Relaxed surfaces of Zr2ScBi (I-4)

Miller indices refer to the conventional cell with roughly a = 11.5 Å, c = 5.8 Å. A slab's termination, or an adsorbate's site, needn't be the most stable one. Unless it was free, the lattice is the bulk crystal's, which may come from another functional.

A (110) slab (8 Bi, 8 Sc and 16 Zr atoms, net moment 8.3 μB), relaxed in r2SCAN+rVV10:
32
Lattice="5.8186 0 0 2.9093 8.1332 0 0 0 29.6342" pbc="T T F"
Bi 3.039 2.074 7.809
Sc 5.937 2.581 7.824
Zr 4.154 7.879 7.954
Sc 2.882 5.021 8.232
Bi 5.799 5.47 8.399
Zr 7.448 7.978 9.373
Zr 4.432 3.243 10.435
Zr 1.185 1.488 10.614
Zr 4.141 6.614 10.888
Zr 7.324 4.906 10.98
Zr 4.625 0.128 12.31
Bi 2.815 2.69 12.866
Sc 5.727 3.046 13.324
Bi 5.929 5.986 13.453
Sc 3.014 5.526 13.802
Zr 1.372 0.26 13.985
Zr 7.191 7.873 15.65
Sc 3.014 2.607 15.832
Bi 5.929 2.147 16.181
Sc 5.727 5.087 16.311
Bi 2.815 5.443 16.769
Zr 4.625 8.005 17.324
Zr 4.141 1.519 18.746
Zr 1.505 3.227 18.654
Zr 7.003 6.645 19.021
Zr 4.432 4.891 19.2
Zr 1.629 0.155 20.261
Bi 5.799 2.663 21.235
Sc 2.882 3.112 21.403
Zr 4.154 0.254 21.68
Sc 5.937 5.552 21.81
Bi 3.039 6.059 21.825

A (101) slab (8 Bi, 8 Sc and 16 Zr atoms, net moment 5.3 μB), relaxed in r2SCAN+rVV10 with the first 11 atoms held:
32
Lattice="8.6379 0 0 0.9799 8.5821 0 0 0 25.0532" pbc="T T F"
Zr 2.421 8.561 10.548
Bi 8.063 7.686 11.151
Zr 1.679 2.804 11.59
Sc 4.78 3.87 11.881
Zr 4.564 0.753 12.175
Bi 4.006 6.731 12.361
Bi 7.63 3.652 12.692
Zr 1.199 5.936 12.874
Sc 6.741 6.411 13.477
Zr 7.621 0.638 13.701
Bi 3.455 2.592 14.217
Bi 1.039 5.314 7.32
Zr 3.015 7.734 7.884
Sc 8.741 8.032 8.27
Zr 0.956 2.415 8.619
Bi 5.509 4.321 8.897
Zr 3.739 1.883 9.531
Sc 5.411 7.234 9.747
Zr 2.725 5.212 9.814
Sc 8.237 4.932 9.997
Zr 7.064 1.933 10.215
Zr 1.812 0.071 14.472
Zr 0.723 3.517 15.149
Sc 3.542 5.494 15.079
Sc 6.184 3.122 15.335
Zr 5.115 0.138 15.493
Zr 9.152 6.853 15.653
Bi 6.219 5.882 16.521
Zr 8.529 1.041 16.62
Sc 2.934 2.056 17.042
Zr 3.376 7.571 17.167
Bi 1.91 4.854 17.596

A (121) slab (12 Bi, 12 Sc and 24 Zr atoms, net moment 12.1 μB), relaxed in r2SCAN+rVV10 with the first 18 atoms held:
48
Lattice="8.6379 0 0 2.9396 11.5621 0 0 0 26.9197" pbc="T T F"
Sc 2.821 1.055 11.354
Sc 3.463 4.971 11.712
Zr 8.357 0.233 12.093
Sc 6.21 2.808 12.501
Zr 9.332 3.133 12.506
Zr 5.544 9.7 12.491
Sc 6.741 6.503 12.641
Zr 9.837 6.349 13.393
Bi 4.006 7.29 13.494
Zr 5.121 0.049 13.672
Bi 3.455 2.758 13.695
Bi 8.063 8.686 14.147
Zr 11.059 9.739 14.292
Zr 1.817 0.346 14.499
Bi 7.63 4.39 14.581
Zr 7.621 1.244 15.032
Sc 4.78 4.949 15.208
Sc 5.423 8.865 15.566
Sc 3.883 8.686 7.663
Zr 9.45 7.959 8.426
Sc 7.138 10.371 8.683
Zr 3.48 5.958 8.822
Zr 10.24 10.65 8.781
Sc 4.829 2.479 8.855
Bi 2.071 3.355 9.47
Zr 8.031 2.186 9.83
Bi 4.378 10.646 9.766
Zr 6.033 7.778 9.853
Bi 6.217 4.754 10.025
Zr 9.198 5.88 10.496
Zr 2.818 8.101 10.746
Bi 5.633 0.456 10.774
Zr 8.579 8.919 11.193
Zr 1.682 4.147 15.764
Zr 4.555 1.946 16.331
Sc 8.235 6.736 16.385
Zr 2.725 7.027 16.436
Sc 8.691 10.347 16.601
Zr 3.095 10.302 17.143
Zr 7.057 3.898 17.498
Bi 5.929 11.076 17.554
Bi 5.546 6.646 17.666
Zr 1.309 2.036 17.763
Zr 3.711 4.266 17.942
Bi 7.08 1.004 18.214
Zr 9.657 5.164 18.557
Bi 9.726 8.269 18.6
Sc 4.329 1.552 19.257

A (211) slab (12 Bi, 12 Sc and 24 Zr atoms, net moment 9 μB), relaxed in r2SCAN+rVV10 with the first 20 atoms held:
48
Lattice="8.6379 0 0 -2.9396 11.5621 0 0 0 26.8181" pbc="T T F"
Bi 2.535 7.806 11.354
Sc 6.797 1.16 11.46
Sc 5.174 9.227 11.518
Zr 1.997 4.84 11.61
Zr 5.054 6.161 12.384
Zr -0.461 7.962 12.405
Zr -1.199 10.922 12.878
Sc 1.896 10.172 13.04
Bi 6.162 3.518 13.138
Sc 3.408 2.326 13.2
Zr 0.286 2.334 13.526
Bi 4.631 11.033 13.818
Zr 2.537 7.362 14.283
Zr -0.699 5.785 14.484
Zr 5.841 8.192 14.572
Bi 1.987 4.421 14.761
Bi 3.515 0.138 15.208
Sc 4.837 5.054 15.314
Sc 6.154 1.559 15.372
Zr 0.037 8.734 15.464
Bi 4.374 3.779 7.389
Sc 7.024 5.136 7.805
Zr 6.979 2.382 8.66
Zr 1.449 4.083 8.691
Bi 5.214 11.186 9.086
Sc 3.746 6.188 9.17
Zr 0.707 6.879 9.242
Sc 2.441 9.959 9.392
Bi 6.482 7.181 9.837
Zr -0.767 9.913 9.962
Zr 4.554 3.463 10.386
Zr 1.211 1.876 10.71
Bi 3.95 0.538 10.82
Zr -0.832 4.351 10.76
Zr 0.586 0.298 16.094
Zr 3.106 10.044 16.196
Zr -0.171 3.209 16.783
Sc 2.934 2.495 16.979
Sc 1.364 6.167 17.089
Bi 4.128 7.33 17.129
Zr 6.969 6.27 17.249
Bi 5.654 3.404 17.859
Zr 6.013 9.634 17.974
Zr 0.48 11.064 18.061
Zr 6.886 0.49 18.171
Zr 1.029 1.049 18.867
Bi -0.078 8.205 18.856
Sc 2.757 9.175 19.061

A (301) slab (16 Bi, 16 Sc and 32 Zr atoms, net moment 8.7 μB), relaxed in r2SCAN+rVV10 with the first 23 atoms held:
64
Lattice="11.5021 0 0 5.751 10.4522 0 0 0 27.6884" pbc="T T F"
Sc 7.519 4.952 11.877
Zr 10.527 6.485 11.859
Sc 6.046 1.526 12.089
Zr 10.349 3.331 12.329
Sc 5.456 8.329 12.339
Sc 3.983 4.628 12.37
Zr 9.382 9.949 12.557
Bi 8.106 7.416 13.415
Bi 11.136 0.634 13.452
Zr 2.12 2.364 13.492
Zr 12.477 5.216 13.785
Zr 12.655 9.262 13.903
Bi 14.898 7.013 14.027
Bi 6.118 3.636 14.184
Zr 8.228 1.563 14.346
Zr 9.025 4.824 14.685
Zr 4.776 0.891 15.061
Sc 7.519 9.811 15.079
Sc 6.046 6.384 15.291
Sc 11.207 2.736 15.541
Zr 10.349 8.189 15.531
Sc 15.486 9.486 15.571
Zr 3.631 4.355 15.758
Bi 11.75 4.419 7.534
Bi 9.049 7.753 7.489
Zr 6.952 10.004 7.856
Zr 2.227 2.305 8.167
Zr 14.448 5.618 8.544
Sc 13.472 10.263 8.645
Sc 11.683 7.128 8.828
Zr 10.687 1.79 8.904
Sc 5.185 3.383 9.007
Sc 9.741 10.322 9.034
Zr 9.471 5.13 9.4
Zr 16.176 9.008 9.409
Bi 7.952 2.597 9.944
Bi 5.454 6.168 10.129
Zr 7.947 7.989 10.277
Zr 12.625 4.365 10.628
Zr 1.02 0.409 10.731
Bi 3.431 2.132 10.896
Bi 11.832 9.243 10.953
Zr 13.977 7.21 11.087
Zr 9.026 0.103 11.472
Bi 2.305 1.814 16.64
Bi 11.151 5.483 16.674
Zr 13.631 7.21 16.73
Zr 7.001 3.628 16.992
Zr 12.423 10.134 16.972
Bi 9.192 1.418 17.196
Zr 8.246 6.404 17.605
Bi 6.114 8.582 17.7
Zr 9.184 9.732 17.835
Zr 4.773 5.713 18.13
Zr 4.789 2.395 18.411
Sc 13.298 4.191 18.376
Sc 11.711 0.973 18.619
Sc 9.74 3.889 18.847
Sc 11.252 7.535 18.811
Zr 14.654 9.191 18.823
Zr 7.662 1.712 19.661
Zr 6.92 4.475 19.768
Bi 13.904 6.555 19.927
Bi 11.249 10.242 19.973

A (231) slab (16 Bi, 16 Sc and 32 Zr atoms, net moment 15.6 μB), relaxed in r2SCAN+rVV10 with the first 21 atoms held:
64
Lattice="8.6379 0 0 -3.7386 15.9293 0 0 0 27.0527" pbc="T T F"
Zr 5.544 9.052 12.106
Bi -2.243 13.826 12.157
Sc 3.463 4.275 12.495
Bi 1.932 15.624 12.622
Zr -0.577 11.192 12.79
Sc 6.741 5.986 13.026
Sc 2.821 0.389 13.095
Zr 4.756 11.68 13.521
Zr 0.694 2.684 13.71
Bi 4.006 6.956 13.663
Sc 6.21 2.367 13.784
Zr 1.199 6.018 13.792
Zr 2.421 9.525 13.844
Zr 1.923 12.68 13.821
Bi -0.575 8.469 13.958
Zr 4.618 15.699 14.01
Zr -1.134 13.762 14.904
Bi 3.455 2.607 14.954
Sc 5.423 8.985 15.292
Bi -1.007 4.405 15.419
Zr 1.382 15.902 15.588
Sc 3.866 6.889 7.73
Sc -1.439 8.691 8.321
Zr 1.628 8.951 8.444
Zr 0.733 6.317 8.668
Bi 4.439 9.329 9.259
Zr 3.507 4.512 9.446
Bi -0.062 11.043 9.64
Sc -2.256 15.398 9.757
Zr 6.027 6.548 10.034
Sc 4.703 1.081 10.223
Sc 5.786 11.692 10.323
Bi 2.029 2.235 10.731
Zr 2.804 7.103 10.811
Bi 6.156 3.651 10.891
Sc 0.481 13.67 10.917
Zr -0.038 8.05 11.042
Zr 3.662 13.876 11.045
Zr 0.513 4.875 11.128
Zr 2.613 10.97 11.243
Zr 7.966 1.221 11.308
Sc 4.822 5.074 15.9
Sc 0.025 10.674 15.933
Zr 1.799 0.512 16.367
Zr 3.108 10.73 16.498
Zr 1.694 4.424 16.639
Sc -0.374 7.135 16.586
Zr 2.756 7.379 16.599
Bi -2.731 11.65 16.616
Zr 4.344 14.327 16.608
Zr 7.613 1.565 16.697
Bi 1.4 13.168 16.898
Zr 4.515 2.477 17.762
Bi 5.568 7.336 17.876
Sc -1.304 13.851 17.979
Zr 7.14 4.692 18.329
Bi 1.108 9.169 18.354
Sc 2.012 15.562 18.606
Zr 3.697 5.118 18.739
Zr 1.043 6.168 19.047
Zr 1.208 2.893 19.061
Zr -3.547 15.852 19.076
Bi 3.025 0.477 19.511
Bi 6.916 2.126 19.786

A (312) slab (20 Bi, 20 Sc and 40 Zr atoms, net moment 17.5 μB), relaxed in r2SCAN+rVV10 with the first 32 atoms held:
80
Lattice="8.6379 0 0 -3.9194 19.6126 0 0 0 27.239" pbc="T T F"
Sc 4.195 5.122 11.422
Bi 0.028 8.049 11.386
Zr 5.979 9.44 11.383
Zr 0.577 11.026 11.496
Zr 4.074 1.946 11.67
Sc -1.491 17.638 11.716
Bi 2.672 14.717 11.761
Zr 3.881 11.783 11.941
Bi 1.263 18.819 11.89
Zr 7.197 3.708 12.044
Zr 4.025 17.582 12.037
Sc 2.878 8.561 12.053
Zr -1.923 12.14 12.923
Sc 0.917 5.75 13.1
Zr 6.459 6.517 13.089
Bi -1.385 15.098 13.254
Zr 6.959 1.164 13.655
Sc 1.255 16.459 13.694
Bi -2.912 19.386 13.658
Zr 1.557 2.75 13.768
Zr 1.134 13.282 13.942
Bi 3.652 6.441 14.033
Sc -0.511 9.362 13.988
Zr 4.861 3.507 14.213
Bi 2.243 10.543 14.162
Sc 3.857 0.285 14.325
Zr 5.004 9.306 14.309
Zr 4.257 15.044 14.316
Zr 7.695 3.864 15.195
Sc -2.023 17.087 15.372
Zr 3.52 17.854 15.361
Bi -0.405 6.822 15.526
Zr 0.634 0.716 7.894
Sc 2.73 2.701 8.577
Bi 0.503 11.841 8.604
Zr -0.275 3.284 8.826
Bi -0.942 16.245 8.994
Sc 3.08 13.323 9.183
Zr -0.589 19.344 9.235
Bi 5.508 3.327 9.316
Bi 4.208 7.525 9.421
Zr -3.478 17.896 9.385
Sc 1.434 6.243 9.47
Zr 3.12 10.339 9.518
Sc 1.934 16.891 9.699
Zr 6.855 0.56 9.839
Zr 6.215 12.022 9.874
Zr 6.868 6.071 10.025
Sc -0.058 13.985 10.77
Zr 5.491 14.817 10.752
Zr 1.011 0.886 10.851
Bi 1.594 3.81 11.042
Zr 4.033 12.457 15.874
Bi -1.9 11.024 15.996
Zr -1.348 14.019 16.032
Sc 2.248 8.261 16.074
Zr 2.102 5.038 16.193
Sc 0.428 1.028 16.349
Bi 3.157 2.261 16.425
Zr 1.86 14.728 16.433
Zr 5.966 1.127 16.494
Zr 5.289 6.797 16.454
Bi 0.812 17.789 16.525
Sc 0.978 11.556 16.706
Zr 4.772 15.144 17.278
Zr 4.569 9.527 17.743
Sc -0.96 8.732 17.806
Zr 5.008 4.232 17.908
Bi -3.439 18.078 17.97
Zr -0.519 5.597 18.198
Zr -1.038 16.125 18.208
Sc -0.869 19.494 18.157
Bi 7.553 2.671 18.446
Zr 2.965 6.561 18.544
Sc 6.123 12.409 18.512
Zr 3.075 12.406 18.673
Sc 1.793 3.468 18.828
Bi 1.764 9.474 18.89
Bi 0.262 13.566 18.868
Zr 5.753 6.956 19.325

A (100) slab (8 Bi, 8 Sc and 16 Zr atoms, net moment 4.2 μB), relaxed in r2SCAN+rVV10:
32
Lattice="5.8186 0 0 0 11.5021 0 0 0 25.9123" pbc="T T F"
Bi 2.795 8.152 7.35
Sc 5.745 7.751 7.588
Zr 4.848 0.878 8.516
Zr 1.413 10.522 8.744
Sc 2.936 5.477 8.896
Bi 0.029 5.274 9.247
Zr 1.423 2.502 9.363
Zr 4.366 9.419 9.673
Zr 1.495 7.825 10.393
Bi 3.081 0.454 10.812
Zr 4.233 3.301 10.805
Sc 0.163 0.325 11.31
Zr 4.016 6.658 11.746
Zr 1.619 4.617 11.903
Bi 5.652 9.054 12.545
Sc 2.739 9.657 12.567
Sc 2.739 1.845 13.346
Bi 5.652 2.448 13.367
Zr 1.619 6.885 14.009
Zr 4.016 4.844 14.166
Sc 0.163 11.177 14.603
Zr 4.233 8.201 15.107
Bi 3.081 11.048 15.101
Zr 1.495 3.677 15.52
Zr 4.366 2.083 16.24
Zr 1.423 9 16.55
Bi 0.029 6.228 16.665
Sc 2.936 6.025 17.016
Zr 1.413 0.98 17.168
Zr 4.848 10.624 17.396
Sc 5.745 3.751 18.324
Bi 2.795 3.35 18.562

A (132) slab (20 Bi, 20 Sc and 40 Zr atoms, net moment 20.7 μB), relaxed in r2SCAN+rVV10 with the first 32 atoms held:
80
Lattice="8.6379 0 0 3.9194 19.6126 0 0 0 27.7316" pbc="T T F"
Bi 9.043 16.76 11.738
Zr 5.121 0.108 11.847
Sc 5.76 12.887 12.044
Sc 6.741 6.639 12.104
Zr 12.038 17.764 12.087
Bi 3.455 2.76 12.402
Zr 5.544 9.803 12.585
Zr 2.658 11.936 12.607
Zr 1.817 0.237 12.716
Zr 9.837 6.34 12.811
Bi 4.006 7.243 13.095
Sc 6.403 16.656 13.164
Zr 7.621 1.013 13.416
Sc 9.149 14.38 13.513
Bi 7.63 4.186 13.591
Zr 3.633 14.698 13.582
Bi 8.063 8.484 14.01
Zr 8.06 11.445 14.119
Sc 4.78 4.611 14.316
Zr 2.421 9.488 14.359
Sc 9.681 17.975 14.376
Bi 6.395 14.097 14.674
Zr 4.564 1.527 14.857
Zr 1.679 3.66 14.879
Zr 4.756 11.574 14.988
Zr 4.138 17.677 15.083
Sc 5.423 8.38 15.436
Bi 6.946 18.58 15.367
Zr 10.561 12.349 15.688
Sc 8.169 6.104 15.785
Zr 2.654 6.422 15.854
Bi 10.57 15.523 15.863
Sc 3.856 9.809 7.645
Sc 4.768 3.497 7.934
Zr 3.439 6.905 8.243
Bi 1.968 4.202 8.297
Zr 9.432 8.948 8.279
Zr 7.89 3.096 8.628
Bi 5.65 0.879 8.91
Sc 7.151 11.271 8.98
Bi 6.257 5.611 9.129
Zr 10.249 11.525 9.134
Zr 6.031 8.522 9.636
Sc 2.799 1.609 9.754
Zr 9.206 6.501 9.892
Sc 7.795 14.871 9.88
Bi 4.378 11.289 10.098
Zr 6.509 18.168 10.448
Zr 8.31 0.655 10.471
Zr 2.82 8.615 10.575
Bi 5.01 15.528 10.649
Sc 3.549 5.323 10.768
Zr 10.955 14.352 10.787
Sc 6.159 3.088 11.126
Zr 8.582 9.347 11.178
Zr 0.695 3.381 11.275
Bi 8.574 12.461 11.353
Bi 7.071 0.241 16.426
Zr 7.089 3.182 16.389
Zr 1.389 1.21 16.51
Sc 7.758 15.961 16.586
Sc 8.686 9.65 16.733
Zr 4.626 14.996 16.933
Zr 3.728 3.38 16.973
Bi 5.489 5.81 17.062
Zr 7.504 12.779 17.104
Zr 3.088 9.459 17.255
Zr 0.969 4.22 17.711
Sc 4.327 0.116 17.76
Bi 5.925 10.141 17.826
Sc 11.167 17.411 18.046
Zr 5.595 17.573 18.171
Bi 9.687 7.232 18.258
Zr 4.269 12.572 18.527
Zr 10.022 14.486 18.628
Bi 10.055 11.492 18.752
Zr 6.642 14.703 19.135
Bi 8.487 17.146 19.373
Zr 3.923 15.402 19.798
Sc 7.322 11.771 19.882

A (310) slab (12 Bi, 12 Sc and 24 Zr atoms, net moment 6.6 μB), relaxed in r2SCAN+rVV10:
48
Lattice="5.8186 0 0 2.9093 18.1864 0 0 0 25.6332" pbc="T T F"
Zr 1.505 9.146 7.657
Bi 5.708 3.814 8.187
Sc 2.843 3.512 8.353
Zr 1.29 6.443 8.365
Bi 3.21 13.893 8.642
Zr 4.152 8.34 8.682
Zr 7.339 16.315 8.818
Sc 5.841 0.981 9.035
Bi 2.929 0.734 9.292
Sc 6.071 13.628 9.44
Bi 5.771 10.662 9.677
Sc 2.862 11.127 9.907
Zr 4.205 5.895 10.197
Zr 4.203 16.589 10.162
Zr 1.745 8.107 10.656
Zr 1.466 4.544 10.843
Zr 4.421 2.817 11.105
Zr 7.401 17.407 11.571
Sc 2.774 14.333 11.734
Zr 4.393 8.945 11.94
Zr 1.15 1.307 12.035
Bi 5.684 14.797 12.13
Sc 5.997 11.842 12.411
Bi 5.996 6.561 12.749
Bi 3.087 11.625 12.885
Sc 3.087 6.345 13.222
Bi 2.775 3.39 13.503
Zr 4.059 16.879 13.599
Zr 1.484 9.241 13.693
Sc 5.683 3.853 13.899
Zr 4.492 0.78 14.062
Zr 7.33 15.369 14.528
Zr 4.376 13.642 14.79
Zr 4.655 10.08 14.978
Zr 7.114 12.291 15.436
Zr 1.294 1.598 15.471
Sc 5.771 7.059 15.727
Bi 2.862 7.524 15.956
Sc 3.162 4.558 16.193
Bi 5.838 17.452 16.342
Sc 2.931 17.206 16.598
Zr 4.429 1.871 16.815
Bi 6.119 4.294 16.991
Zr 7.061 9.846 16.951
Zr 4.2 11.743 17.268
Sc 5.752 14.675 17.281
Bi 2.799 14.372 17.446
Zr 4.414 9.04 17.976

A (111) slab (20 Bi, 20 Sc and 40 Zr atoms, net moment 18.5 μB), relaxed in r2SCAN+rVV10 with the first 32 atoms held:
80
Lattice="12.89 0 0 -2.6265 12.6196 0 0 0 27.3454" pbc="T T F"
Zr 5.224 6.072 11.617
Zr 9.93 2.57 12.232
Zr -1.346 11.253 12.335
Sc 6.672 1.695 12.381
Sc 10.564 5.791 12.489
Zr 2.253 6.711 12.6
Bi -0.565 8.182 12.597
Zr 4.312 8.917 12.747
Bi 2.872 11.577 12.756
Zr 6.039 11.866 12.825
Bi 8.663 10.492 12.882
Zr 0.195 4.031 13.119
Sc 3.593 3.662 13.158
Bi 1.677 1.397 13.327
Zr 7.76 4.497 13.284
Sc 7.336 7.879 13.535
Zr 11.669 0.83 13.983
Zr 0.858 9.948 14.598
Zr 5.099 6.012 14.701
Sc 10.49 9.073 14.747
Sc 4.119 0.55 14.855
Zr 8.698 1.47 14.966
Bi 5.88 2.94 14.964
Zr 10.757 3.675 15.113
Bi 9.317 6.335 15.122
Bi 2.218 5.25 15.248
Zr -0.406 6.624 15.191
Sc 7.411 11.04 15.524
Zr 4.014 11.409 15.485
Bi 5.496 8.775 15.693
Zr -1.311 11.875 15.651
Sc 0.891 2.637 15.901
Zr 12.42 0.542 7.758
Sc 6.631 12.027 7.778
Sc 0.268 3.744 7.903
Bi 5.574 9.214 7.92
Bi -1.469 8.529 8.05
Zr 8.677 9.899 8.216
Sc 6.243 1.367 8.47
Zr 2.619 1.778 8.48
Bi 1.665 11.767 8.451
Zr 10.396 2.385 8.643
Sc 10.107 5.846 8.744
Zr -1.291 11.472 9.339
Sc 0.231 6.901 9.938
Zr 3.487 7.876 9.953
Sc 4.11 10.971 10.057
Bi 4.888 3.278 10.216
Zr 7.918 3.795 10.206
Bi 8.481 0.768 10.267
Zr 8.649 12.022 10.327
Zr 0.449 1.59 10.498
Bi 11.873 4.223 10.451
Zr 2.149 4.494 10.452
Sc 10.082 8.926 10.724
Zr 6.661 9.278 10.7
Bi 8.132 6.659 10.847
Zr 1.277 9.761 10.813
Sc 3.559 0.567 11.094
Zr 2.601 8.171 16.26
Zr 7.321 4.776 16.754
Zr 11.471 0.81 16.964
Sc 4.027 3.896 17.179
Sc 8.016 8 17.245
Zr -0.313 8.743 17.247
Zr 1.672 11.025 17.282
Zr 6.053 1.365 17.521
Bi 9.789 10.369 17.507
Bi 2.918 1.117 17.619
Zr 10.511 5.981 17.763
Bi 6.045 12.583 17.783
Sc 1.033 5.756 17.958
Zr 5.23 6.685 18.029
Bi 11.984 3.442 18.242
Sc 4.639 9.949 18.25
Zr 9.015 2.983 18.27
Zr 2.409 8.168 19.158
Zr 6.092 3.833 19.372
Zr 8.037 5.838 19.383
Bi 3.346 5.244 19.878
